Relaxed surfaces of InSi4Zr4 (Immm)

Miller indices refer to the conventional cell with roughly a = 3.8 Å, b = 3.8 Å, c = 23.9 Å. A slab's termination, or an adsorbate's site, needn't be the most stable one. Unless it was free, the lattice is the bulk crystal's, which may come from another functional.

A (001) slab (1 In, 4 Si and 4 Zr atoms), relaxed in r2SCAN with the first 2 atoms held:
9
Lattice="3.6955 0 0 0 3.7649 0 0 0 24.9169" pbc="T T F"
Si 0 1.882 11.696
Zr 1.848 0 12.354
In 0 0 7.458
Zr 1.848 1.882 9.399
Si 0 0 10.184
Zr 0 1.882 14.476
Si 1.848 0 15.122
Si 1.848 1.882 16.947
Zr 0 0 17.176

A (001) slab (2 In, 8 Si and 8 Zr atoms), relaxed in r2SCAN:
18
Lattice="3.6955 0 0 0 7.5297 0 0 0 26.8332" pbc="T T F"
In 0 0.002 7.575
Zr 1.848 1.823 9.466
Zr 1.848 5.711 9.467
Si 0 3.766 10.055
Si 0 0.004 10.22
Si 0 1.899 11.693
Si 0 5.634 11.678
Zr 1.848 3.766 12.35
Zr 1.848 0.005 12.393
Zr 0 5.643 14.441
Zr 0 1.881 14.483
Si 1.848 3.748 15.14
Si 1.848 0.013 15.155
Si 1.848 5.643 16.614
Si 1.848 1.881 16.778
Zr 0 3.825 17.368
Zr 0 7.466 17.366
In 1.848 5.645 19.259
